Relaxed structures from a DFT study of TiSi2 (Fddd); C54 structure, axes b < a < c, in biaxial tension in (100)

They can include metastable forms, forms that only their symmetry keeps from distorting, and reference structures, such as a clean host or a free molecule. Many lattices were held, and may come from another functional.

The crystal (TiSi2), relaxed in r2SCAN with its biaxial tensile strain held at 0.8% and its other strains free:
{"group": "Fddd", "origin": 2, "cell": {"a": 4.82, "b": 8.226, "c": 8.582}, "sites": [["Si", "16f", 0.125, 0.2875, 0.125], ["Ti", "8b", 0.125, 0.125, 0.625]]}

The crystal (TiSi2), relaxed in r2SCAN with its biaxial tensile strain held at 2% and its other strains free:
{"group": "Fddd", "origin": 2, "cell": {"a": 4.877, "b": 8.214, "c": 8.685}, "sites": [["Si", "16f", 0.125, 0.2872, 0.125], ["Ti", "8b", 0.125, 0.125, 0.625]]}

The crystal (TiSi2), relaxed in r2SCAN with its biaxial tensile strain held at 4% and its other strains free:
{"group": "Fddd", "origin": 2, "cell": {"a": 4.973, "b": 8.193, "c": 8.855}, "sites": [["Si", "16f", 0.125, 0.2868, 0.125], ["Ti", "8b", 0.125, 0.125, 0.625]]}

The crystal (TiSi2), relaxed in r2SCAN with its biaxial tensile strain held at 6% and its other strains free:
{"group": "Fddd", "origin": 2, "cell": {"a": 5.068, "b": 8.174, "c": 9.025}, "sites": [["Si", "16f", 0.125, 0.2864, 0.125], ["Ti", "8b", 0.125, 0.125, 0.625]]}

The crystal (TiSi2), relaxed in r2SCAN with its biaxial tensile strain held at 8% and its other strains free:
{"group": "Fddd", "origin": 2, "cell": {"a": 5.164, "b": 8.141, "c": 9.196}, "sites": [["Si", "16f", 0.125, 0.2859, 0.125], ["Ti", "8b", 0.125, 0.125, 0.625]]}

The crystal (TiSi2), relaxed in r2SCAN with its biaxial tensile strain held at 10% and its other strains free:
{"group": "Fddd", "origin": 2, "cell": {"a": 5.26, "b": 8.102, "c": 9.366}, "sites": [["Si", "16f", 0.125, 0.2851, 0.125], ["Ti", "8b", 0.125, 0.125, 0.625]]}

The crystal (TiSi2), relaxed in r2SCAN with its biaxial tensile strain held at 14% and its other strains free:
{"group": "Fddd", "origin": 2, "cell": {"a": 5.451, "b": 7.948, "c": 9.706}, "sites": [["Si", "16f", 0.125, 0.284, 0.125], ["Ti", "8b", 0.125, 0.125, 0.625]]}

The crystal (TiSi2), relaxed in r2SCAN with its biaxial tensile strain held at 16% and its other strains free:
{"group": "Fddd", "origin": 2, "cell": {"a": 5.547, "b": 7.728, "c": 9.877}, "sites": [["Si", "16f", 0.125, 0.2834, 0.125], ["Ti", "8b", 0.125, 0.125, 0.625]]}

The crystal (TiSi2), relaxed in r2SCAN with its biaxial tensile strain held at 12% and its other strains free:
{"group": "Fddd", "origin": 2, "cell": {"a": 5.355, "b": 8.041, "c": 9.536}, "sites": [["Si", "16f", 0.125, 0.2844, 0.125], ["Ti", "8b", 0.125, 0.125, 0.625]]}

The crystal (TiSi2), relaxed in PBEsol with its biaxial tensile strain held at 0.8% and its other strains free:
{"group": "Fddd", "origin": 2, "cell": {"a": 4.802, "b": 8.174, "c": 8.567}, "sites": [["Si", "16f", 0.125, 0.2887, 0.125], ["Ti", "8b", 0.125, 0.125, 0.625]]}

The crystal (TiSi2), relaxed in PBEsol with its biaxial tensile strain held at 2% and its other strains free:
{"group": "Fddd", "origin": 2, "cell": {"a": 4.859, "b": 8.159, "c": 8.669}, "sites": [["Si", "16f", 0.125, 0.2886, 0.125], ["Ti", "8b", 0.125, 0.125, 0.625]]}

The crystal (TiSi2), relaxed in PBEsol with its biaxial tensile strain held at 4% and its other strains free:
{"group": "Fddd", "origin": 2, "cell": {"a": 4.955, "b": 8.135, "c": 8.839}, "sites": [["Si", "16f", 0.125, 0.2882, 0.125], ["Ti", "8b", 0.125, 0.125, 0.625]]}

The crystal (TiSi2), relaxed in PBEsol with its biaxial tensile strain held at 6% and its other strains free:
{"group": "Fddd", "origin": 2, "cell": {"a": 5.05, "b": 8.111, "c": 9.009}, "sites": [["Si", "16f", 0.125, 0.2878, 0.125], ["Ti", "8b", 0.125, 0.125, 0.625]]}

The crystal (TiSi2), relaxed in PBEsol with its biaxial tensile strain held at 8% and its other strains free:
{"group": "Fddd", "origin": 2, "cell": {"a": 5.145, "b": 8.079, "c": 9.179}, "sites": [["Si", "16f", 0.125, 0.2874, 0.125], ["Ti", "8b", 0.125, 0.125, 0.625]]}

The crystal (TiSi2), relaxed in PBEsol with its biaxial tensile strain held at 10% and its other strains free:
{"group": "Fddd", "origin": 2, "cell": {"a": 5.24, "b": 8.038, "c": 9.349}, "sites": [["Si", "16f", 0.125, 0.2869, 0.125], ["Ti", "8b", 0.125, 0.125, 0.625]]}

The crystal (TiSi2), relaxed in PBEsol with its biaxial tensile strain held at 14% and its other strains free:
{"group": "Fddd", "origin": 2, "cell": {"a": 5.431, "b": 7.878, "c": 9.689}, "sites": [["Si", "16f", 0.125, 0.2853, 0.125], ["Ti", "8b", 0.125, 0.125, 0.625]]}

The crystal (TiSi2), relaxed in PBEsol with its biaxial tensile strain held at 16% and its other strains free:
{"group": "Fddd", "origin": 2, "cell": {"a": 5.526, "b": 7.525, "c": 9.859}, "sites": [["Si", "16f", 0.125, 0.2837, 0.125], ["Ti", "8b", 0.125, 0.125, 0.625]]}

The crystal (TiSi2), relaxed in PBEsol with its biaxial tensile strain held at 12% and its other strains free:
{"group": "Fddd", "origin": 2, "cell": {"a": 5.336, "b": 7.971, "c": 9.519}, "sites": [["Si", "16f", 0.125, 0.2859, 0.125], ["Ti", "8b", 0.125, 0.125, 0.625]]}

The crystal (TiSi2), relaxed in RPBE with its biaxial tensile strain held at 0.8% and its other strains free:
{"group": "Fddd", "origin": 2, "cell": {"a": 4.872, "b": 8.308, "c": 8.67}, "sites": [["Si", "16f", 0.125, 0.2875, 0.125], ["Ti", "8b", 0.125, 0.125, 0.625]]}

The crystal (TiSi2), relaxed in RPBE with its biaxial tensile strain held at 2% and its other strains free:
{"group": "Fddd", "origin": 2, "cell": {"a": 4.93, "b": 8.293, "c": 8.773}, "sites": [["Si", "16f", 0.125, 0.2873, 0.125], ["Ti", "8b", 0.125, 0.125, 0.625]]}

The crystal (TiSi2), relaxed in RPBE with its biaxial tensile strain held at 4% and its other strains free:
{"group": "Fddd", "origin": 2, "cell": {"a": 5.027, "b": 8.267, "c": 8.945}, "sites": [["Si", "16f", 0.125, 0.2869, 0.125], ["Ti", "8b", 0.125, 0.125, 0.625]]}

The crystal (TiSi2), relaxed in RPBE with its biaxial tensile strain held at 6% and its other strains free:
{"group": "Fddd", "origin": 2, "cell": {"a": 5.124, "b": 8.241, "c": 9.117}, "sites": [["Si", "16f", 0.125, 0.2865, 0.125], ["Ti", "8b", 0.125, 0.125, 0.625]]}

The crystal (TiSi2), relaxed in RPBE with its biaxial tensile strain held at 8% and its other strains free:
{"group": "Fddd", "origin": 2, "cell": {"a": 5.22, "b": 8.209, "c": 9.289}, "sites": [["Si", "16f", 0.125, 0.286, 0.125], ["Ti", "8b", 0.125, 0.125, 0.625]]}

The crystal (TiSi2), relaxed in RPBE with its biaxial tensile strain held at 10% and its other strains free:
{"group": "Fddd", "origin": 2, "cell": {"a": 5.317, "b": 8.159, "c": 9.461}, "sites": [["Si", "16f", 0.125, 0.2853, 0.125], ["Ti", "8b", 0.125, 0.125, 0.625]]}

The crystal (TiSi2), relaxed in RPBE with its biaxial tensile strain held at 14% and its other strains free:
{"group": "Fddd", "origin": 2, "cell": {"a": 5.51, "b": 7.991, "c": 9.805}, "sites": [["Si", "16f", 0.125, 0.2839, 0.125], ["Ti", "8b", 0.125, 0.125, 0.625]]}

The crystal (TiSi2), relaxed in RPBE with its biaxial tensile strain held at 16% and its other strains free:
{"group": "Fddd", "origin": 2, "cell": {"a": 5.607, "b": 7.605, "c": 9.977}, "sites": [["Si", "16f", 0.125, 0.2826, 0.125], ["Ti", "8b", 0.125, 0.125, 0.625]]}

The crystal (TiSi2), relaxed in RPBE with its biaxial tensile strain held at 12% and its other strains free:
{"group": "Fddd", "origin": 2, "cell": {"a": 5.414, "b": 8.09, "c": 9.633}, "sites": [["Si", "16f", 0.125, 0.2845, 0.125], ["Ti", "8b", 0.125, 0.125, 0.625]]}
